Relaxed structures: amorphous Fe65B24Si11

A learned potential made each cell by melting and quenching, and DFT then relaxed it at 0 K.

A cell of the glass, with its volume free (24 B, 65 Fe and 11 Si atoms), relaxed in r2SCAN:
100
Lattice="10.0711 0 0 0 10.0711 0 0 0 10.0711" pbc="T T T"
Fe 3.334 9.297 0.012
B 4.65 0.759 0.227
Fe 9.301 0.514 0.274
B 3.398 7.186 0.427
Fe 6.812 0.882 0.591
Fe 6.613 3.516 0.646
B 8.659 2.707 0.685
B 9.225 8.319 0.732
Fe 1.116 8.949 0.714
Fe 4.389 5.196 0.767
Fe 4.451 2.595 0.932
Fe 2.086 1.617 0.977
Fe 0.482 4.091 1.077
Fe 5.631 8.902 1.119
B 10.008 2.143 1.54
Fe 1.9 6.131 1.499
B 4.864 7.039 1.52
Fe 6.649 5.922 1.809
Si 9.159 6.015 1.828
B 9.463 9.423 2.045
B 2.452 9.887 2.035
B 5.26 4.134 2.231
Fe 3.261 8.053 2.216
Fe 7.756 8.45 2.257
Fe 2.731 3.953 2.362
Fe 4.341 0.495 2.453
Fe 8.398 1.183 2.515
Si 6.225 2.227 2.632
Fe 8.449 3.797 2.563
Fe 0.728 0.605 2.739
B 1.065 2.756 2.708
Fe 0.416 7.732 2.765
Fe 4.343 5.781 3.268
Fe 5.638 7.88 3.354
Fe 0.587 4.717 3.576
Fe 6.572 0.089 3.714
Fe 4.376 3.136 3.759
Fe 8.139 6.586 3.758
Fe 6.501 4.319 3.949
Fe 2.125 9.117 4.013
Fe 2.624 1.592 4.059
Fe 2.243 6.48 4.108
B 3.784 7.836 4.134
Fe 9.326 9.372 4.275
B 4.915 1.328 4.435
Fe 0.004 2.276 4.481
Fe 7.679 2.22 4.605
B 1.018 0.477 4.893
Si 2.701 4.19 4.869
Si 0.076 6.609 4.952
Fe 8.623 4.509 5.092
B 5.704 2.777 5.153
Fe 7.083 8.476 5.249
Fe 4.506 9.582 5.206
Si 6.755 5.98 5.536
B 2.937 8.116 5.639
B 8.094 0.343 5.668
Fe 4.783 7.104 5.715
Fe 4.733 4.672 5.973
Si 0.565 4.233 6.119
Fe 6.184 0.98 6.241
Fe 3.973 2.224 6.282
Fe 0.994 8.213 6.339
Si 1.543 2.065 6.446
B 8.822 8.877 6.356
Fe 2.518 0.013 6.52
Fe 2.556 6.189 6.499
Fe 10.063 0.283 6.587
Fe 8.561 6.961 6.554
Fe 8.941 2.288 6.672
Fe 6.707 3.49 6.699
B 4.426 0.387 7.288
Si 6.256 8.076 7.408
Fe 2.406 3.959 7.56
Fe 8.711 4.568 7.569
B 4.404 6.134 7.59
Fe 3.775 8.32 7.603
Fe 0.514 6.063 7.695
Fe 7.71 10.05 7.838
Fe 6.664 5.862 7.887
B 9.438 1.008 8.353
Fe 4.692 4.246 8.53
B 8.688 6.503 8.496
Fe 5.646 1.964 8.56
Fe 9.459 8.567 8.566
Fe 3.198 1.689 8.679
B 6.809 4 8.724
Si 1.726 7.926 8.658
Si 1.284 0.31 8.792
Fe 8.016 2.369 8.881
Fe 5.482 9.652 8.866
Fe 2.837 5.967 8.984
Fe 0.416 2.677 9.219
B 1.008 4.817 9.229
Fe 5.112 7.073 9.388
B 6.269 5.356 9.812
Fe 7.508 7.567 9.865
Si 2.652 3.769 9.966
Fe 8.453 4.874 9.965
Fe 0.148 6.619 9.968

A cell of the glass, with its volume free (24 B, 65 Fe and 11 Si atoms), relaxed in r2SCAN:
100
Lattice="10.0718 0 0 0 10.0718 0 0 0 10.0718" pbc="T T T"
Fe 2.507 6.298 0.343
Fe 1.982 3.041 0.448
B 1.06 4.823 0.403
Fe 4.4 4.727 0.685
Fe 5.029 7.186 0.694
Fe 4.882 0.396 0.944
Fe 8.908 7.666 0.939
Si 7.247 9.531 0.901
Fe 8.115 1.568 1.041
B 7.039 6.304 1.092
Fe 3.172 8.606 1.342
Fe 0.117 9.775 1.337
B 3.047 1.534 1.469
B 1.231 1.421 1.605
Fe 7.659 4.282 1.618
Fe 10.004 3.311 1.721
B 3.562 3.2 1.827
Fe 9.932 5.748 1.852
Si 5.703 2.984 1.975
B 3.502 6.525 2.045
Fe 2.183 4.905 2.337
Fe 1.354 7.608 2.447
Fe 6.786 7.911 2.522
B 4.58 7.723 2.637
Fe 5.555 5.798 2.654
B 7.827 6.082 2.68
Fe 2.297 0.013 2.869
Fe 6.423 0.74 2.915
Fe 8.472 9.644 2.929
Fe 4.245 1.585 3.133
Fe 2.047 2.597 3.102
Si 8.228 2.558 3.226
Fe 0.059 1.181 3.435
B 0.43 9.204 3.501
Fe 9.175 7.501 3.655
Fe 4.198 4.029 3.857
Fe 4.624 9.354 3.909
Fe 6.653 4.175 3.967
Fe 8.963 4.8 3.997
B 0.271 3.179 4.081
B 5.41 7.406 4.084
Si 0.892 6.054 4.233
Fe 3.309 6.582 4.156
B 7.986 0.899 4.535
B 1.323 0.118 4.702
Fe 7.159 6.454 4.735
B 3.325 2.417 4.797
B 5.144 5.703 4.757
Fe 6.973 9.042 4.817
Fe 2.048 4.189 4.915
Fe 1.453 8.182 5.139
Fe 5.525 1.77 5.176
B 9.395 1.881 5.245
Fe 3.253 0.464 5.358
Fe 9.472 9.671 5.492
Fe 1.36 2.007 5.615
Fe 7.67 2.779 5.625
B 7.951 4.892 6.023
Fe 9.185 6.772 6.004
Fe 9.817 3.859 6.108
Fe 5.306 7.33 6.076
Fe 5.838 4.388 6.163
Fe 3.588 5.444 6.44
Fe 5.4 9.788 6.548
Si 7.536 0.699 6.728
Fe 1.109 5.718 6.7
Fe 3.312 8.453 6.745
Fe 3.727 2.966 6.77
Si 1.546 0.032 7.002
B 1.744 3.766 6.951
Fe 7.699 8.453 7.086
Fe 9.587 1.556 7.426
Fe 0.355 8.21 7.535
B 9.105 5.392 7.602
Fe 6.987 6.137 7.559
Fe 5.883 2.152 7.655
Fe 7.862 3.656 7.838
B 5.794 8.183 7.861
Fe 3.796 0.662 8.023
Si 2.369 6.933 8.149
Fe 1.84 2.099 8.173
B 8.741 7.135 8.341
Si 5.109 4.311 8.368
Fe 4.623 6.587 8.513
Fe 0.221 3.902 8.679
Fe 2.675 4.57 8.691
Fe 6.327 0.065 8.884
B 7.874 1.729 8.857
Fe 8.96 9.628 8.995
Fe 0.389 6.263 9.144
Si 4.143 8.797 9.231
Fe 6.972 7.722 9.49
Fe 4.12 2.433 9.623
Fe 8.267 5.366 9.626
B 6.187 5.671 9.706
Si 0.08 1.652 9.812
Fe 6.522 3.078 9.861
B 8.575 3.245 9.882
Fe 2.265 0.354 10.003
Si 1.118 8.259 10.028

A cell of the glass, with its volume free (24 B, 65 Fe and 11 Si atoms), relaxed in r2SCAN:
100
Lattice="10.055 0 0 0 10.055 0 0 0 10.055" pbc="T T T"
B 0.542 6.818 0.205
Fe 8.626 7.768 0.154
Fe 6.41 1.713 0.289
Si 8.752 2.38 0.265
B 6.564 7.326 0.471
B 9.588 9.636 0.514
Fe 4.826 5.525 0.689
B 0.803 5.176 0.828
Fe 2.704 2.051 0.855
Fe 6.698 9.408 0.923
B 3.32 8.228 1.04
B 5.796 3.678 1.067
Fe 1.249 8.64 1.216
B 4.759 2.248 1.437
Fe 0.506 1.171 1.49
Fe 4.255 0.086 1.614
Fe 7.212 5.588 1.557
Fe 2.172 6.397 1.839
Fe 9.584 3.845 1.883
Fe 5.114 7.507 1.856
Fe 9.499 6.48 2.048
Fe 8.229 1.125 2.109
Si 2.241 4.047 2.166
B 7.343 7.754 2.152
Si 7.344 3.235 2.304
Fe 9.23 9.02 2.455
Fe 5.018 3.951 2.938
B 7.314 9.495 2.884
Fe 5.984 1.293 3.084
Fe 3.244 8.268 3.116
Fe 3.582 2.08 3.225
Si 3.928 5.919 3.268
Fe 1.816 0.054 3.418
Fe 1.238 2.421 3.442
Si 0.935 7.661 3.406
B 9.797 0.778 3.466
Fe 6.23 6.415 3.743
Fe 5.586 8.93 3.688
B 3.976 0.176 3.783
Si 8.488 5.357 3.848
Fe 0.707 4.946 3.876
Fe 8.925 2.694 4.059
Fe 8.021 7.972 4.328
Fe 6.768 4.048 4.476
B 9.911 9.246 4.464
Fe 8.032 0.294 4.675
Fe 2.834 4.114 4.659
B 4.46 7.437 4.773
Fe 2.47 6.72 4.941
B 0.783 3.217 5.232
Fe 0.601 0.99 5.349
Fe 4.911 2.923 5.297
B 1.263 8.648 5.333
Fe 5.372 0.595 5.426
Fe 9.836 6.839 5.351
Fe 3.331 9.155 5.471
Fe 4.8 5.493 5.584
Fe 2.921 1.582 5.731
Si 7.191 2.231 5.929
Fe 6.028 8.183 5.89
Fe 8.904 4.176 5.984
Fe 7.334 6.044 5.972
Fe 1.122 4.967 6.349
B 7.987 7.872 6.591
Fe 9.618 9.045 6.586
B 2.969 5.716 6.734
Fe 4.119 7.422 7.045
Si 9.165 1.172 7.071
Fe 6.216 4.162 7.057
Fe 1.604 7.43 7.057
Fe 7.13 9.993 7.11
Fe 3.401 3.739 7.157
Si 1.721 0.027 7.268
Fe 0.847 2.74 7.257
Fe 4.254 9.929 7.612
Fe 5.446 1.897 7.673
Fe 9.292 6.574 7.716
B 8.003 4.988 7.789
B 9.712 4.399 7.927
B 5.835 8.607 7.92
Fe 8.248 2.923 8.203
B 8.432 8.405 8.226
B 2.856 8.528 8.213
Fe 4.581 5.516 8.309
Fe 2.83 1.879 8.455
Fe 6.75 6.761 8.472
Si 1.256 5.543 8.576
Fe 0.522 8.6 8.913
B 5.96 0.055 8.972
Fe 8.221 0.197 9.183
Fe 0.507 1.007 9.169
Si 6.691 4.379 9.391
Fe 4.581 3.263 9.512
Fe 2.661 7.055 9.537
B 4.503 1.045 9.583
Fe 4.828 8.257 9.606
Fe 0.684 3.377 9.672
Fe 2.751 9.818 9.749
Fe 8.997 5.196 9.788
Fe 2.736 4.512 10.01

A cell of the glass, with its volume free (24 B, 65 Fe and 11 Si atoms), relaxed in r2SCAN:
100
Lattice="10.0835 0 0 0 10.0835 0 0 0 10.0835" pbc="T T T"
B 9.456 2.126 0.017
Fe 3.47 4.812 0.091
Fe 8.516 8.217 0.113
Fe 5.085 1.298 0.214
Fe 5.738 6.323 0.332
Fe 1.211 7.119 0.525
Fe 4.79 8.805 0.671
Fe 2.949 0.403 0.847
Fe 9.304 5.872 0.766
Fe 7.425 4.333 1.238
B 6.631 8.012 1.167
B 2.738 8.377 1.189
Si 1.554 4.858 1.297
Fe 7.006 0.073 1.371
Fe 9.222 0.757 1.425
B 8.156 2.452 1.376
B 1.45 1.561 1.656
Fe 3.701 2.706 1.737
Fe 10.033 3.218 1.738
Fe 0.985 9.391 1.765
Si 5.172 4.772 2.003
Fe 3.36 6.401 1.976
Fe 6.126 2.507 2.112
B 5.248 7.221 2.168
B 7.992 8.386 2.178
Si 4.809 0.524 2.385
Fe 7.222 6.452 2.543
B 1.754 7.614 2.577
Si 8.87 4.81 2.939
Fe 9.734 7.429 2.861
Fe 3.62 8.636 3.056
Fe 1.887 3.173 3.216
B 6.738 0.639 3.344
Fe 6.189 8.645 3.294
Si 0.348 1.232 3.425
Fe 8.169 2.164 3.398
Fe 1 5.591 3.363
Fe 2.737 0.871 3.538
Fe 8.744 9.746 3.495
Fe 6.647 4.33 3.961
Fe 4.981 6.137 3.98
B 7.998 7.905 4.02
Si 4.025 3.831 4.062
Si 2.728 6.809 4.297
Fe 5.577 1.951 4.41
Fe 1.18 8.912 4.371
B 6.804 6.728 4.509
Fe 9.977 3.523 4.575
Fe 8.741 6.079 4.8
Si 4.638 9.846 4.752
B 1.52 1.897 5.023
Fe 7.204 9.94 5.287
Fe 9.491 1.018 5.642
Fe 7.851 2.963 5.667
Fe 2.196 3.833 5.671
Fe 9.297 8.36 5.728
Fe 5.466 7.766 5.793
Fe 0.879 6.38 5.858
Fe 3.621 1.768 5.985
Fe 5.171 3.849 6.119
Fe 3.755 5.839 6.141
Fe 3.074 8.417 6.086
B 6.094 1.999 6.335
Fe 6.869 5.61 6.283
B 0.679 2.541 6.356
Fe 1.529 0.32 6.613
B 8.771 6.508 6.786
Fe 5.465 0.014 6.882
B 1.106 8.32 6.865
Fe 9.536 4.574 7.002
B 1.712 4.997 7.202
Si 7.683 1.066 7.422
Fe 7.429 8.094 7.405
B 3.47 9.964 7.392
B 1.372 3.347 7.711
Fe 7.032 3.611 7.782
Fe 2.354 6.723 7.903
Fe 9.611 9.534 7.864
Fe 3.394 3.942 7.967
Fe 5.124 2.045 8.13
Fe 9.689 2.189 8.071
Fe 5.241 5.77 8.114
Fe 4.705 8.15 8.101
Fe 10.033 7.168 8.296
Fe 2.767 1.447 8.476
Fe 7.813 6.009 8.659
Fe 2.202 8.928 8.798
B 4.343 10.061 8.922
Fe 6.567 9.792 9.049
Fe 0.786 4.977 9.07
B 6.555 7.73 9.285
B 8.669 0.527 9.416
Si 8.746 3.993 9.393
Fe 0.784 0.666 9.703
Fe 7.337 2.049 9.71
B 3.796 2.794 9.691
B 0.361 8.745 9.727
Fe 5.613 3.851 9.804
Si 3.553 7.059 9.792
Fe 1.692 2.886 10.036
